Relaxed surfaces of CaPRb4 (P4/nmm)

Miller indices refer to the conventional cell with roughly a = 5.0 Å, c = 27.9 Å. A slab's termination, or an adsorbate's site, needn't be the most stable one. Unless it was free, the lattice is the bulk crystal's, which may come from another functional.

A (001) slab (2 Ca, 2 P and 8 Rb atoms), relaxed in r2SCAN with the first 6 atoms held:
12
Lattice="5.1125 0 0 0 5.1125 0 0 0 41.8447" pbc="T T F"
P 3.834 3.834 12.118
Rb 1.278 1.278 13.539
Rb 3.834 3.834 15.802
Rb 1.278 1.278 19.32
Rb 3.834 3.834 23.023
Rb 1.278 1.278 26.674
Rb 3.834 3.834 7.888
P 1.278 1.278 9.386
Ca 3.834 1.278 10.739
Ca 1.278 3.834 10.739
Rb 3.834 3.834 30.314
Rb 1.278 1.278 33.914

A (001) slab (2 Ca, 2 P and 8 Rb atoms), relaxed in r2SCAN with the first 7 atoms held:
12
Lattice="5.1125 0 0 0 5.1125 0 0 0 40.5901" pbc="T T F"
Ca 3.834 1.278 13.008
Ca 1.278 3.834 13.008
P 3.834 3.834 14.381
Rb 1.278 1.278 15.802
Rb 3.834 3.834 18.065
Rb 1.278 1.278 21.583
Rb 3.834 3.834 25.286
Rb 1.278 1.278 7.806
Rb 3.834 3.834 10.222
P 1.278 1.278 11.637
Rb 1.278 1.278 28.94
Rb 3.834 3.834 32.583

A (1 0 11) slab (10 Ca, 10 P and 40 Rb atoms), relaxed in r2SCAN with the first 24 atoms held:
60
Lattice="5.1125 0 0 0 62.9155 0 0 0 27.1858" pbc="T T F"
Rb 3.834 20.661 11.937
Ca 1.278 32.069 11.874
P 1.278 34.97 11.956
Rb 3.834 37.892 12.08
Rb 1.278 12.23 12.231
Rb 3.834 3.714 12.359
Rb 1.278 58.138 12.534
Rb 3.834 49.623 12.662
Rb 1.278 23.961 12.814
P 3.834 26.883 12.938
Ca 3.834 29.784 13.02
Rb 1.278 41.191 12.956
Rb 3.834 16.092 14.229
Ca 1.278 27.499 14.166
P 1.278 30.4 14.248
Rb 3.834 33.322 14.372
Rb 1.278 7.66 14.524
Rb 3.834 62.06 14.651
Rb 1.278 53.568 14.826
Rb 3.834 45.053 14.954
Rb 1.278 19.391 15.106
P 3.834 22.313 15.23
Rb 1.278 36.621 15.248
Ca 3.834 25.214 15.312
Rb 1.278 33.307 7.988
Rb 1.278 4.375 8.107
Rb 3.834 58.717 8.235
Rb 1.278 50.387 8.327
Ca 3.834 38.648 8.37
P 3.834 35.912 8.498
Ca 1.278 36.599 9.542
Rb 3.834 42.053 9.531
P 1.278 39.517 9.59
Rb 3.834 25.376 9.818
Rb 3.834 8.284 10.143
Rb 1.278 16.736 10.062
Rb 1.278 28.879 10.239
Rb 1.278 62.687 10.181
Rb 3.834 54.217 10.392
P 3.834 31.436 10.686
Rb 1.278 46.088 10.712
Ca 3.834 34.316 10.779
Ca 1.278 22.966 16.407
Rb 3.834 11.195 16.473
P 1.278 25.847 16.5
Rb 1.278 3.066 16.794
Rb 3.834 28.403 16.946
Rb 1.278 48.999 17.043
Rb 3.834 57.511 17.004
Rb 3.834 40.546 17.124
Rb 1.278 31.906 17.368
P 3.834 17.766 17.595
Ca 3.834 20.684 17.644
Rb 1.278 15.23 17.655
P 1.278 21.371 18.688
Ca 1.278 18.634 18.816
Rb 3.834 6.895 18.859
Rb 1.278 61.481 18.951
Rb 3.834 52.907 19.078
Rb 3.834 23.975 19.198

A (103) slab (6 Ca, 6 P and 24 Rb atoms), relaxed in r2SCAN:
36
Lattice="5.1125 0 0 0 32.1079 0 0 0 28.9504" pbc="T T F"
Rb 3.834 0.47 8.091
Rb 3.834 24.438 8.188
Rb 1.278 19.617 9.031
Ca 3.834 29.036 8.997
P 1.278 30.336 9.514
Rb 3.834 14.936 9.76
Rb 3.834 5.601 10.388
Rb 1.278 10.403 10.427
P 3.834 26.749 10.601
Ca 1.278 27.902 11.123
Rb 1.278 1.36 11.336
Rb 1.278 24.258 11.808
Rb 3.834 30.287 12.586
Rb 3.834 21.09 13.033
Ca 3.834 26.666 13.444
Rb 1.278 16.746 13.681
P 1.278 27.867 14.074
Rb 3.834 12.328 14.417
Rb 1.278 7.569 14.533
P 3.834 24.137 14.876
Rb 3.834 3.151 15.269
Ca 1.278 25.339 15.507
Rb 1.278 30.915 15.917
Rb 1.278 21.718 16.364
Rb 3.834 27.746 17.142
Rb 3.834 18.537 17.614
Ca 3.834 24.103 17.828
P 1.278 25.256 18.349
Rb 3.834 9.494 18.524
Rb 1.278 14.296 18.562
Rb 1.278 4.961 19.19
P 3.834 21.668 19.436
Rb 3.834 0.28 19.919
Ca 1.278 22.969 19.953
Rb 1.278 27.567 20.763
Rb 1.278 19.426 20.859

A (102) slab (6 Ca, 6 P and 24 Rb atoms), relaxed in r2SCAN with the first 18 atoms held:
36
Lattice="5.1125 0 0 0 30.0038 0 0 0 31.3634" pbc="T T F"
P 1.278 25.633 12.545
Rb 3.834 3.27 12.596
Rb 3.834 18.715 12.756
Rb 1.278 29.096 13.8
Rb 1.278 14.537 13.961
P 3.834 22.179 14.012
Ca 1.278 23.47 14.48
Rb 3.834 10.184 15.102
Rb 3.834 26.097 15.432
Rb 1.278 19.972 15.931
Rb 1.278 5.881 16.261
Ca 3.834 22.599 16.883
Rb 3.834 1.528 17.402
P 1.278 23.89 17.351
Rb 3.834 16.973 17.563
Rb 1.278 27.354 18.607
Rb 1.278 12.795 18.767
P 3.834 20.436 18.818
Rb 3.834 21.434 7.309
Rb 1.278 16.749 8.916
P 3.834 23.916 9.382
Ca 1.278 24.937 9.653
Rb 3.834 12.219 10.287
Rb 3.834 27.799 10.683
Rb 1.278 21.599 11.086
Rb 1.278 7.776 11.479
Ca 3.834 24.342 12.135
Ca 1.278 21.727 19.229
Rb 3.834 8.289 19.884
Rb 3.834 24.47 20.277
Rb 1.278 18.27 20.68
Rb 1.278 3.846 21.076
Ca 3.834 21.132 21.71
P 1.278 22.153 21.981
Rb 3.834 29.32 22.448
Rb 1.278 24.635 24.055
